Relaxed point defects in MgCuInTe3 (I-42d)

Each is one defect in a periodic cell, named by the atoms that it adds and removes. Nearby atoms may have rearranged, and its site needn't be the most stable one. Unless it was free, the lattice is the bulk crystal's, which may come from another functional.

Cu in place of one Te atom (Cu17In16Mg16Te47, charge -3), loosely relaxed in r2SCAN:
96
Lattice="0 12.6106 0 12.6106 6.3053 0 3.1526 -3.1526 -18.99" pbc="T T T"
Mg 6.34 -0.031 -18.957
Mg 12.711 6.3 -18.966
Mg 9.476 9.437 -18.974
Mg 9.554 3.065 -18.915
Mg 3.138 3.165 -18.866
Mg 3.224 9.432 -18.91
Mg 12.645 12.609 -18.909
Te 4.848 7.74 -17.504
Te 8.031 4.784 -17.375
Te 10.981 7.736 -17.36
Te 7.985 11.077 -17.39
Te 4.667 1.462 -17.267
Te 14.445 4.954 -17.285
Te 11.043 1.473 -17.18
Te 14.291 11.167 -17.196
Cu 3.387 6.39 -15.854
In 6.366 3.179 -15.753
Cu 9.532 6.221 -15.798
Cu 9.386 12.559 -15.773
In 12.793 3.208 -15.677
In 12.466 9.507 -15.696
Cu 3.283 0.087 -15.5
In 6.208 9.562 -15.512
Te 2.529 8.518 -14.5
Cu 4.105 10.548 -14.486
Te 8.118 7.723 -14.275
Te 7.909 1.451 -14.23
Te 10.82 4.635 -14.222
Te 4.499 4.703 -14.24
Te 14.301 7.926 -14.174
Te 10.6 10.894 -14.205
In 5.461 -0.121 -13.445
In 12.748 12.842 -13.282
Cu 9.361 3.04 -12.71
In 6.316 6.265 -12.742
In 12.512 6.321 -12.683
Cu 3.085 3.195 -12.616
Cu 9.226 9.378 -12.634
Cu 3.026 9.448 -12.255
Te 7.64 11.056 -11.433
Te 4.593 1.644 -11.188
Te 14.179 11.046 -11.21
Te 10.909 14.201 -11.211
Te 7.944 4.584 -11.139
Te 4.702 7.94 -11.073
Te 10.871 8.009 -11.109
Te 14.152 4.714 -10.991
Mg 9.304 12.536 -9.76
Mg 6.382 9.537 -9.56
Mg 12.648 9.513 -9.559
Mg 3.168 0.075 -9.472
Mg 6.261 3.064 -9.549
Mg 3.118 6.225 -9.545
Mg 9.427 6.272 -9.507
Mg 12.457 15.656 -9.519
Te 1.473 7.766 -7.86
Te 11.056 11.162 -7.933
Te 7.777 14.029 -7.868
Te 1.442 1.499 -7.806
Te 4.847 4.798 -7.845
Te 11.108 4.811 -7.807
Te 7.771 7.799 -7.839
Te 4.822 11.122 -7.826
In 3.162 3.147 -6.312
Cu 6.312 6.285 -6.284
Cu 12.602 6.287 -6.257
In 3.143 9.432 -6.321
In 9.493 9.459 -6.344
Cu 6.318 12.586 -6.272
Cu 12.569 12.592 -6.341
In 9.422 15.719 -6.331
Te 1.556 4.916 -4.788
Te 4.737 7.67 -4.752
Te 7.917 11.204 -4.754
Te 11.041 13.993 -4.766
Te 4.745 1.38 -4.75
Te 7.886 4.898 -4.748
Te 11.035 7.694 -4.742
Te 1.575 11.2 -4.743
Cu 3.152 6.27 -3.25
In 6.317 3.138 -3.169
Cu 9.475 6.28 -3.222
In 6.364 9.416 -3.208
In 12.629 9.458 -3.189
Cu 3.161 12.602 -3.243
Cu 9.478 12.612 -3.234
In 12.608 15.744 -3.167
Te 1.692 1.476 -1.676
Te 1.66 7.707 -1.672
Te 4.691 11.115 -1.729
Te 10.97 11.162 -1.655
Te 4.65 4.835 -1.648
Te 8.033 7.757 -1.627
Te 8.028 14.092 -1.645
Te 10.952 17.444 -1.627
Mg 3.246 9.382 -0.108

Cu in place of one Te atom (Cu17In16Mg16Te47, charge -2, atomic moments summing to 0.6 μB), relaxed in r2SCAN:
96
Lattice="0 12.6106 0 12.6106 6.3053 0 3.1526 -3.1526 -18.99" pbc="T T T"
Mg 9.528 3.097 -18.964
Mg 3.224 9.401 -18.955
Mg 12.643 12.598 -18.956
Mg 6.37 -0.053 -18.927
Mg 3.185 3.13 -18.902
Mg 12.771 6.269 -18.907
Mg 9.462 9.442 -18.938
Te 4.738 7.652 -17.503
Te 8.037 4.798 -17.366
Te 4.686 1.448 -17.251
Te 10.995 1.455 -17.255
Te 11.007 7.735 -17.343
Te 7.949 11.033 -17.293
Te 14.299 11.132 -17.267
Te 14.511 4.861 -17.173
In 6.403 3.164 -15.752
Cu 3.278 6.336 -15.824
Cu 9.508 6.275 -15.79
Cu 9.376 12.604 -15.77
In 12.686 3.184 -15.749
In 12.553 9.485 -15.743
In 6.014 9.504 -15.569
Cu 3.335 0.057 -15.473
Cu 3.887 10.427 -14.517
Te 8.095 7.839 -14.326
Te 14.725 14.461 -14.328
Te 7.921 1.451 -14.197
Te 4.547 4.719 -14.248
Te 10.821 4.68 -14.24
Te 14.348 7.931 -14.174
Te 10.745 10.998 -14.248
In 5.379 -0.169 -13.431
In 12.705 12.692 -12.893
In 6.357 6.316 -12.767
Cu 9.373 3.074 -12.75
Cu 3.165 3.188 -12.653
In 12.532 6.342 -12.697
Cu 9.296 9.474 -12.717
Cu 3.006 9.463 -12.376
Te 7.661 11.073 -11.472
Te 4.624 1.655 -11.167
Te 7.972 4.624 -11.164
Te 10.872 8.046 -11.163
Te 10.924 14.265 -11.193
Te 4.691 7.991 -11.147
Te 14.281 10.987 -11.146
Te 14.189 4.738 -11.036
Mg 9.291 12.536 -9.752
Mg 6.285 3.11 -9.553
Mg 6.388 9.558 -9.591
Mg 3.182 0.093 -9.464
Mg 3.176 6.308 -9.513
Mg 9.446 6.311 -9.52
Mg 12.615 9.492 -9.528
Mg 12.526 15.719 -9.49
Te 7.771 7.817 -7.864
Te 11.053 11.179 -7.937
Te 7.787 14.054 -7.88
Te 1.443 1.499 -7.806
Te 4.861 4.822 -7.842
Te 11.109 4.832 -7.814
Te 1.486 7.787 -7.843
Te 4.832 11.124 -7.838
In 3.168 3.156 -6.319
Cu 6.33 6.307 -6.288
Cu 12.608 6.289 -6.251
In 3.171 9.449 -6.297
In 9.481 9.469 -6.343
Cu 6.325 12.593 -6.29
Cu 12.57 12.6 -6.336
In 9.435 15.728 -6.322
Te 4.746 1.38 -4.766
Te 1.561 4.919 -4.795
Te 7.887 4.909 -4.752
Te 11.034 7.699 -4.751
Te 7.915 11.22 -4.755
Te 11.039 13.987 -4.756
Te 4.764 7.68 -4.741
Te 1.582 11.211 -4.735
Cu 3.175 6.255 -3.267
In 6.318 3.135 -3.186
Cu 9.461 6.3 -3.233
In 6.373 9.439 -3.185
In 12.637 9.456 -3.197
Cu 3.172 12.609 -3.235
Cu 9.479 12.604 -3.216
In 12.622 15.738 -3.171
Te 1.702 1.481 -1.663
Te 4.645 4.814 -1.652
Te 1.682 7.695 -1.691
Te 4.682 11.124 -1.698
Te 10.94 17.444 -1.657
Te 8.06 7.78 -1.608
Te 10.977 11.137 -1.641
Te 8.003 14.076 -1.644
Mg 3.232 9.368 -0.101

Cu in place of one Mg atom (Cu17In16Mg15Te48, charge -1), relaxed in r2SCAN:
96
Lattice="0 12.6106 0 12.6106 6.3053 0 3.1526 -3.1526 -18.99" pbc="T T T"
Mg 6.303 0.001 -18.984
Mg 9.42 3.21 -18.967
Mg 3.189 9.405 -18.972
Te 7.883 4.931 -17.433
Te 4.721 7.678 -17.439
Te 4.631 1.487 -17.323
Te 10.919 1.492 -17.335
Te 14.299 4.814 -17.338
Te 10.933 7.773 -17.335
Te 7.975 11.123 -17.327
Te 14.283 11.137 -17.335
In 6.34 3.212 -15.857
In 6.26 9.401 -15.86
Cu 3.152 -0.001 -15.773
In 12.608 3.156 -15.803
Cu 3.199 6.331 -15.827
Cu 9.399 6.281 -15.821
In 12.606 9.457 -15.814
Cu 9.448 12.614 -15.776
Te 8.069 1.597 -14.268
Te 4.534 4.733 -14.263
Te 10.817 4.734 -14.278
Te 8.07 7.888 -14.262
Te 14.376 7.884 -14.253
Te 4.537 11.02 -14.266
Te 10.842 11.039 -14.256
Te 14.401 14.19 -14.278
In 6.305 0.001 -12.732
Cu 3.156 3.16 -12.737
Cu 9.456 3.16 -12.738
In 6.305 6.306 -12.721
In 12.597 6.301 -12.723
Cu 3.15 9.461 -12.736
Cu 9.45 9.464 -12.739
In 12.625 12.618 -12.723
Te 4.634 1.674 -11.171
Te 7.977 4.632 -11.161
Te 14.278 4.632 -11.168
Te 4.633 7.98 -11.165
Te 10.933 7.984 -11.169
Te 7.977 10.943 -11.166
Te 14.285 10.936 -11.164
Te 10.943 14.29 -11.174
Mg 3.153 0.003 -9.499
Mg 6.305 3.148 -9.495
Mg 3.157 6.304 -9.493
Mg 9.459 6.307 -9.494
Mg 6.306 9.459 -9.499
Mg 12.61 9.457 -9.496
Mg 9.464 12.614 -9.498
Mg 12.612 15.762 -9.494
Te 1.48 1.484 -7.821
Te 4.821 4.812 -7.82
Te 11.133 4.824 -7.824
Te 1.479 7.783 -7.826
Te 7.779 7.783 -7.825
Te 4.822 11.127 -7.83
Te 11.13 11.125 -7.823
Te 7.787 14.089 -7.823
In 3.149 3.15 -6.25
Cu 6.293 6.301 -6.264
Cu 12.621 6.295 -6.259
In 3.151 9.455 -6.265
In 9.445 9.46 -6.266
Cu 6.301 12.605 -6.263
Cu 12.613 12.601 -6.26
In 9.467 15.756 -6.265
Te 4.73 1.363 -4.72
Te 1.576 4.939 -4.714
Te 7.874 4.92 -4.74
Te 4.732 7.689 -4.732
Te 11.042 7.687 -4.742
Te 1.574 11.219 -4.728
Te 7.863 11.225 -4.723
Te 11.055 13.993 -4.726
In 6.298 3.153 -3.176
Cu 9.458 6.306 -3.226
Cu 3.12 6.363 -3.175
In 12.613 9.458 -3.176
Cu 3.184 12.559 -3.179
Cu 9.458 12.612 -3.225
In 6.246 9.496 -3.133
In 12.667 15.722 -3.131
Te 1.681 1.47 -1.66
Te 4.622 4.838 -1.658
Te 7.978 7.788 -1.67
Te 10.948 11.15 -1.652
Te 7.967 14.07 -1.653
Te 10.937 17.432 -1.671
Te 1.781 7.879 -1.552
Te 4.523 11.037 -1.559
Mg 0.052 6.346 -0.023
Cu 3.153 9.46 -0.003
Mg 9.465 9.453 -0.007
Mg 6.252 12.566 -0.024
Mg 9.449 15.768 -0.006

Cu in place of one In atom (Cu17In15Mg16Te48, charge -2), relaxed in r2SCAN:
96
Lattice="0 12.6106 0 12.6106 6.3053 0 3.1526 -3.1526 -18.99" pbc="T T T"
Te 4.631 1.476 -17.335
Te 10.937 1.472 -17.333
Te 7.978 4.823 -17.336
Te 14.285 4.826 -17.332
Te 4.631 7.781 -17.337
Te 10.936 7.781 -17.333
Te 7.978 11.128 -17.335
Te 14.284 11.13 -17.33
Cu 3.153 0.001 -15.766
In 12.611 3.148 -15.788
In 6.305 3.153 -15.79
Cu 3.151 6.31 -15.768
Cu 9.452 6.304 -15.771
In 6.299 9.456 -15.789
In 12.608 9.456 -15.787
Cu 9.452 12.608 -15.769
Te 8.074 1.573 -14.235
Te 4.541 4.737 -14.241
Te 10.847 4.737 -14.243
Te 8.069 7.878 -14.239
Te 14.378 7.88 -14.236
Te 4.538 11.039 -14.238
Te 10.843 11.042 -14.237
Te 14.38 14.188 -14.235
Cu 3.155 3.16 -12.718
Cu 9.466 3.158 -12.718
In 6.292 6.32 -12.657
In 12.625 6.291 -12.658
Cu 3.155 9.465 -12.702
Cu 9.449 9.467 -12.718
In 6.306 12.608 -12.662
In 12.613 12.614 -12.662
Te 7.98 4.626 -11.151
Te 10.936 7.987 -11.156
Te 4.613 1.664 -11.149
Te 14.289 4.625 -11.13
Te 4.627 7.987 -11.133
Te 7.972 10.922 -11.137
Te 14.301 10.945 -11.145
Te 10.946 14.306 -11.141
Mg 6.297 3.138 -9.478
Mg 9.462 6.305 -9.465
Mg 12.619 9.465 -9.477
Mg 9.462 12.611 -9.478
Mg 3.222 -0.065 -9.405
Mg 3.088 6.37 -9.403
Mg 6.238 9.524 -9.402
Mg 12.681 15.694 -9.4
Te 1.481 1.478 -7.838
Te 4.828 4.822 -7.838
Te 11.145 4.823 -7.828
Te 7.774 7.786 -7.832
Te 11.144 11.139 -7.82
Te 7.776 14.079 -7.822
Te 1.597 7.899 -7.712
Te 4.714 11.019 -7.715
In 3.15 3.154 -6.29
Cu 3.154 9.462 -6.293
In 9.447 9.459 -6.284
Cu 6.258 12.55 -6.32
Cu 12.654 12.675 -6.323
In 9.466 15.759 -6.282
Cu 12.676 6.254 -6.233
Cu 6.242 6.357 -6.238
Te 4.596 7.799 -4.891
Te 1.713 11.117 -4.887
Te 4.729 1.367 -4.759
Te 1.571 4.941 -4.757
Te 7.861 4.941 -4.768
Te 11.052 7.67 -4.768
Te 7.862 11.218 -4.747
Te 11.052 14 -4.743
Cu 3.19 6.361 -3.296
In 6.218 9.373 -3.312
Cu 3.118 12.56 -3.294
Cu 9.454 12.611 -3.252
In 12.699 15.845 -3.312
In 6.289 3.158 -3.239
Cu 9.456 6.306 -3.244
In 12.625 9.451 -3.238
Te 1.688 1.465 -1.687
Te 4.619 4.84 -1.689
Te 1.671 7.792 -1.688
Te 7.969 7.792 -1.686
Te 4.636 11.122 -1.69
Te 10.939 11.125 -1.68
Te 7.975 14.097 -1.677
Te 10.947 17.427 -1.689
Mg 3.154 3.151 -0.035
Mg 0.01 6.317 -0.037
Mg 6.311 6.303 -0.035
Mg 12.607 6.303 -0.037
Mg 9.453 9.45 -0.032
Mg 3.154 9.457 -0.043
Mg 6.296 12.596 -0.037
Mg 9.469 15.768 -0.033

Cu in place of one In atom (Cu17In15Mg16Te48, charge -1, atomic moments summing to 0.8 μB), relaxed in r2SCAN:
96
Lattice="0 12.6106 0 12.6106 6.3053 0 3.1526 -3.1526 -18.99" pbc="T T T"
Te 4.63 1.474 -17.335
Te 10.94 1.472 -17.338
Te 7.98 4.824 -17.334
Te 14.283 4.827 -17.336
Te 4.629 7.78 -17.335
Te 10.935 7.78 -17.332
Te 7.979 11.131 -17.335
Te 14.285 11.128 -17.327
Cu 3.149 0.001 -15.767
In 12.612 3.148 -15.787
In 6.305 3.152 -15.786
Cu 3.151 6.308 -15.765
Cu 9.453 6.305 -15.769
In 6.299 9.458 -15.787
In 12.608 9.455 -15.782
Cu 9.456 12.611 -15.77
Te 8.079 1.575 -14.236
Te 4.538 4.735 -14.239
Te 10.845 4.737 -14.243
Te 8.07 7.879 -14.239
Te 14.379 7.88 -14.235
Te 4.535 11.041 -14.239
Te 10.84 11.041 -14.237
Te 14.382 14.187 -14.235
In 6.308 0 -12.674
Cu 3.154 3.16 -12.717
Cu 9.469 3.158 -12.718
In 6.294 6.318 -12.666
In 12.624 6.292 -12.666
Cu 3.155 9.466 -12.705
Cu 9.448 9.467 -12.718
In 12.611 12.613 -12.672
Te 4.615 1.666 -11.151
Te 7.98 4.626 -11.152
Te 10.936 7.987 -11.156
Te 14.29 4.625 -11.132
Te 4.625 7.987 -11.136
Te 7.969 10.926 -11.138
Te 14.297 10.944 -11.146
Te 10.946 14.302 -11.141
Mg 6.294 3.144 -9.488
Mg 9.46 6.306 -9.479
Mg 12.621 9.46 -9.487
Mg 9.461 12.611 -9.484
Mg 3.226 -0.065 -9.428
Mg 3.082 6.373 -9.427
Mg 6.237 9.523 -9.425
Mg 12.679 15.696 -9.422
Te 1.492 1.47 -7.838
Te 4.815 4.832 -7.836
Te 11.147 4.821 -7.826
Te 7.77 7.792 -7.829
Te 11.153 11.14 -7.82
Te 7.766 14.08 -7.823
Te 1.588 7.894 -7.708
Te 4.722 11.027 -7.71
In 3.149 3.153 -6.294
In 9.446 3.156 -6.299
Cu 3.156 9.462 -6.325
In 9.469 9.451 -6.298
Cu 6.265 12.549 -6.311
Cu 12.651 12.676 -6.313
Cu 12.69 6.243 -6.243
Cu 6.228 6.367 -6.248
Te 4.576 7.811 -4.864
Te 1.731 11.104 -4.861
Te 4.731 1.369 -4.759
Te 1.569 4.938 -4.756
Te 7.847 4.958 -4.763
Te 11.072 7.653 -4.76
Te 7.878 11.21 -4.752
Te 11.034 14.004 -4.752
Cu 3.183 6.359 -3.28
In 6.232 9.401 -3.288
Cu 3.126 12.559 -3.279
In 12.683 15.815 -3.291
In 6.287 3.157 -3.228
Cu 9.457 6.306 -3.242
In 12.628 9.452 -3.224
Cu 9.454 12.61 -3.246
Te 1.692 1.459 -1.691
Te 4.613 4.842 -1.691
Te 1.669 7.788 -1.68
Te 7.969 7.792 -1.697
Te 4.638 11.126 -1.68
Te 10.937 11.123 -1.682
Te 7.978 14.099 -1.682
Te 10.948 17.428 -1.7
Mg 3.153 3.15 -0.025
Mg 0.004 6.309 -0.024
Mg 6.31 6.304 -0.027
Mg 12.608 6.301 -0.028
Mg 3.154 9.457 -0.027
Mg 9.449 9.452 -0.025
Mg 6.304 12.604 -0.025
Mg 9.474 15.764 -0.026

Mg in place of one Te atom (Cu16In16Mg17Te47, charge +2), relaxed in r2SCAN:
96
Lattice="0 12.6106 0 12.6106 6.3053 0 3.1526 -3.1526 -18.99" pbc="T T T"
Mg 6.328 6.349 -18.977
Mg 12.663 6.31 -18.982
Mg 9.448 9.447 -18.964
Te 10.924 1.453 -17.356
Te 4.686 1.464 -17.327
Te 7.981 4.824 -17.336
Te 10.967 7.766 -17.312
Te 7.959 11.114 -17.252
Te 14.332 11.13 -17.35
Te 14.347 4.751 -17.237
Te 4.687 7.847 -17.25
Cu 2.836 0.349 -16.01
In 12.497 3.136 -15.786
In 6.336 3.167 -15.77
Cu 3.216 6.29 -15.828
Cu 9.433 6.32 -15.796
In 12.616 9.499 -15.835
Cu 9.457 12.62 -15.765
In 6.209 9.625 -15.577
Te 8.07 7.917 -14.254
Te 14.355 14.139 -14.34
Mg 3.702 -1.548 -14.22
Te 8.057 1.541 -14.235
Te 4.544 4.736 -14.248
Te 10.753 4.725 -14.242
Te 14.367 7.929 -14.151
Te 10.859 11.039 -14.248
In 6.194 12.445 -12.898
Cu 9.42 3.129 -12.69
Cu 3.222 3.192 -12.663
In 6.343 6.29 -12.719
In 12.499 6.326 -12.705
Cu 9.461 9.465 -12.724
In 12.613 12.568 -12.647
Cu 2.824 9.101 -12.477
Te 14.355 4.712 -11.25
Te 4.674 1.623 -11.229
Te 4.684 7.995 -11.165
Te 7.954 10.956 -11.229
Te 10.974 14.31 -11.171
Te 7.98 4.632 -11.144
Te 10.929 8.013 -11.136
Te 14.33 10.94 -11.131
Mg 3.231 0.046 -9.457
Mg 6.325 3.109 -9.503
Mg 3.195 6.317 -9.455
Mg 9.468 6.306 -9.466
Mg 6.356 9.502 -9.477
Mg 12.637 9.465 -9.464
Mg 9.45 12.625 -9.526
Mg 12.676 15.759 -9.507
Te 11.182 4.819 -7.859
Te 11.121 11.138 -7.853
Te 1.499 1.473 -7.829
Te 4.864 4.802 -7.839
Te 1.499 7.789 -7.823
Te 7.786 7.786 -7.828
Te 4.85 11.129 -7.813
Te 7.804 14.081 -7.828
In 3.169 3.162 -6.277
Cu 6.323 6.291 -6.266
Cu 12.631 6.294 -6.273
In 3.176 9.454 -6.263
In 9.465 9.462 -6.288
Cu 6.329 12.609 -6.258
Cu 12.592 12.614 -6.289
In 9.491 15.762 -6.301
Te 4.748 1.38 -4.751
Te 1.572 4.941 -4.762
Te 7.915 4.925 -4.754
Te 11.052 7.682 -4.767
Te 4.757 7.675 -4.739
Te 1.591 11.231 -4.743
Te 7.899 11.231 -4.736
Te 11.042 13.988 -4.737
In 6.328 3.152 -3.215
Cu 3.152 6.31 -3.233
Cu 9.482 6.31 -3.234
In 6.332 9.454 -3.191
In 12.625 9.455 -3.227
Cu 3.173 12.613 -3.237
Cu 9.463 12.615 -3.213
In 12.627 15.761 -3.208
Te 1.694 1.482 -1.679
Te 4.63 4.821 -1.681
Te 1.711 7.813 -1.653
Te 4.647 11.14 -1.667
Te 10.958 11.126 -1.666
Te 10.956 17.446 -1.663
Te 8.031 7.785 -1.645
Te 7.977 14.081 -1.644
Mg 3.208 3.106 -0.022
Mg 0.042 6.298 -0.04
Mg 6.308 6.304 -0.039
Mg 0.077 12.565 -0.032
Mg 9.487 15.757 -0.027

Mg in place of one Te atom (Cu16In16Mg17Te47, charge -2), relaxed in r2SCAN:
96
Lattice="0 12.6106 0 12.6106 6.3053 0 3.1526 -3.1526 -18.99" pbc="T T T"
Mg 6.369 -0.065 -18.968
Mg 3.192 3.121 -18.951
Mg 9.484 3.117 -18.981
Mg 9.452 9.466 -18.952
Te 14.281 4.747 -17.42
Te 8.001 4.804 -17.356
Te 4.694 7.718 -17.392
Te 10.975 7.759 -17.35
Te 4.677 1.427 -17.296
Te 10.973 1.442 -17.335
Te 7.964 11.074 -17.317
Te 14.294 11.099 -17.316
Cu 2.818 0.214 -16.01
In 12.613 3.129 -15.77
Cu 3.212 6.3 -15.822
Cu 9.469 6.303 -15.797
Cu 9.382 12.648 -15.816
In 6.374 3.137 -15.731
In 12.539 9.5 -15.742
In 6.018 9.676 -15.483
Mg 3.745 -1.616 -14.292
Te 10.849 4.731 -14.26
Te 8.084 7.867 -14.307
Te 10.682 11.021 -14.258
Te 14.408 14.151 -14.254
Te 8.092 1.578 -14.209
Te 4.539 4.722 -14.249
Te 14.379 7.927 -14.226
In 6.006 -0.251 -13.069
In 6.373 6.305 -12.764
In 12.556 12.546 -12.772
Cu 3.221 3.141 -12.668
Cu 9.464 3.17 -12.727
In 12.6 6.311 -12.714
Cu 9.372 9.41 -12.698
Cu 2.834 9.288 -12.475
Te 4.674 8.015 -11.206
Te 10.951 8.002 -11.162
Te 14.289 10.937 -11.171
Te 7.942 10.98 -11.207
Te 10.952 14.285 -11.177
Te 4.702 1.704 -11.126
Te 7.991 4.632 -11.137
Te 14.244 4.698 -11.05
Mg 3.185 6.317 -9.559
Mg 9.433 12.585 -9.572
Mg 3.236 0.099 -9.491
Mg 6.305 3.155 -9.49
Mg 9.478 6.312 -9.512
Mg 6.371 9.501 -9.542
Mg 12.643 9.457 -9.498
Mg 12.578 15.735 -9.483
Te 1.494 7.763 -7.863
Te 11.133 11.136 -7.858
Te 1.482 1.471 -7.805
Te 11.135 4.82 -7.817
Te 4.841 4.858 -7.828
Te 7.785 7.776 -7.839
Te 4.844 11.119 -7.838
Te 7.799 14.074 -7.842
In 3.181 3.154 -6.311
Cu 6.326 6.301 -6.261
Cu 12.619 6.285 -6.257
In 3.16 9.445 -6.32
In 9.469 9.454 -6.324
Cu 6.331 12.589 -6.286
Cu 12.624 12.59 -6.299
In 9.458 15.741 -6.298
Te 4.759 1.375 -4.766
Te 1.589 4.911 -4.762
Te 4.739 7.688 -4.757
Te 11.036 7.685 -4.758
Te 7.906 11.213 -4.755
Te 11.062 13.976 -4.764
Te 7.884 4.9 -4.744
Te 1.591 11.204 -4.747
Cu 3.179 6.281 -3.253
In 6.323 3.128 -3.181
Cu 9.463 6.296 -3.247
In 12.632 9.44 -3.209
In 6.316 9.453 -3.203
Cu 3.182 12.599 -3.25
Cu 9.488 12.595 -3.241
In 12.629 15.734 -3.188
Te 1.7 1.467 -1.687
Te 4.636 4.811 -1.671
Te 1.7 7.729 -1.684
Te 7.99 7.765 -1.68
Te 4.651 11.129 -1.679
Te 10.97 11.126 -1.671
Te 8.011 14.056 -1.669
Te 10.938 17.43 -1.691
Mg 3.168 9.427 -0.027
Mg 9.47 9.449 -0.038
Mg 0.091 12.503 -0.024
Mg 9.5 15.734 -0.005

Mg in place of one Te atom (Cu16In16Mg17Te47, charge -1, atomic moments summing to 0.4 μB), relaxed in r2SCAN:
96
Lattice="0 12.6106 0 12.6106 6.3053 0 3.1526 -3.1526 -18.99" pbc="T T T"
Mg 6.379 -0.085 -18.961
Mg 3.192 3.115 -18.975
Mg 9.444 9.461 -18.943
Te 14.31 4.738 -17.366
Te 8.001 4.788 -17.351
Te 4.68 7.679 -17.425
Te 4.684 1.431 -17.303
Te 10.946 1.426 -17.333
Te 10.972 7.745 -17.339
Te 7.942 11.042 -17.271
Te 14.295 11.09 -17.33
Cu 2.808 0.268 -16.016
In 12.574 3.123 -15.784
Cu 3.213 6.273 -15.832
Cu 9.452 6.299 -15.796
In 12.571 9.478 -15.781
Cu 9.389 12.615 -15.788
In 6.379 3.127 -15.734
In 5.97 9.588 -15.555
Mg 3.861 -1.59 -14.271
Te 4.555 4.722 -14.256
Te 10.826 4.722 -14.261
Te 8.066 7.892 -14.327
Te 10.77 11.023 -14.259
Te 14.378 14.122 -14.297
Te 8.066 1.543 -14.187
Te 14.378 7.938 -14.189
In 5.951 -0.144 -12.957
In 6.377 6.313 -12.771
Cu 3.228 3.176 -12.666
Cu 9.443 3.156 -12.728
In 12.569 6.311 -12.714
Cu 9.39 9.437 -12.731
In 12.563 12.571 -12.721
Cu 2.814 9.21 -12.482
Te 7.995 4.648 -11.15
Te 4.68 8.009 -11.205
Te 10.933 8.012 -11.174
Te 7.925 11.001 -11.249
Te 14.288 10.959 -11.173
Te 10.954 14.304 -11.173
Te 4.677 1.762 -11.071
Te 14.283 4.702 -11.112
Mg 9.422 12.586 -9.576
Mg 3.23 0.088 -9.473
Mg 6.331 3.195 -9.461
Mg 3.187 6.326 -9.537
Mg 9.478 6.319 -9.506
Mg 6.379 9.513 -9.548
Mg 12.635 9.462 -9.506
Mg 12.614 15.752 -9.489
Te 11.127 11.138 -7.87
Te 1.471 1.473 -7.814
Te 11.14 4.821 -7.828
Te 4.835 4.868 -7.813
Te 1.5 7.777 -7.848
Te 7.786 7.789 -7.845
Te 4.852 11.12 -7.837
Te 7.803 14.08 -7.84
In 3.175 3.148 -6.311
Cu 6.332 6.312 -6.263
Cu 12.618 6.286 -6.259
In 3.177 9.449 -6.303
In 9.474 9.456 -6.319
Cu 6.334 12.594 -6.282
Cu 12.619 12.59 -6.307
In 9.469 15.74 -6.297
Te 4.754 1.372 -4.768
Te 1.584 4.909 -4.773
Te 7.89 4.902 -4.754
Te 11.037 7.68 -4.759
Te 7.908 11.216 -4.753
Te 11.061 13.974 -4.761
Te 4.752 7.683 -4.745
Te 1.593 11.208 -4.748
Cu 3.179 6.269 -3.256
In 6.323 3.129 -3.196
Cu 9.459 6.298 -3.246
In 12.632 9.44 -3.215
In 6.326 9.459 -3.199
Cu 3.181 12.599 -3.244
Cu 9.483 12.601 -3.233
In 12.63 15.735 -3.2
Te 1.699 1.465 -1.684
Te 4.633 4.795 -1.671
Te 1.695 7.724 -1.698
Te 7.997 7.766 -1.669
Te 4.654 11.127 -1.675
Te 10.963 11.118 -1.671
Te 7.992 14.056 -1.663
Te 10.933 17.42 -1.696
Mg 6.326 6.264 -0.005
Mg 3.184 9.401 -0.047
Mg 9.489 9.438 -0.019
Mg 0.083 12.5 -0.04
Mg 9.488 15.732 -0.011
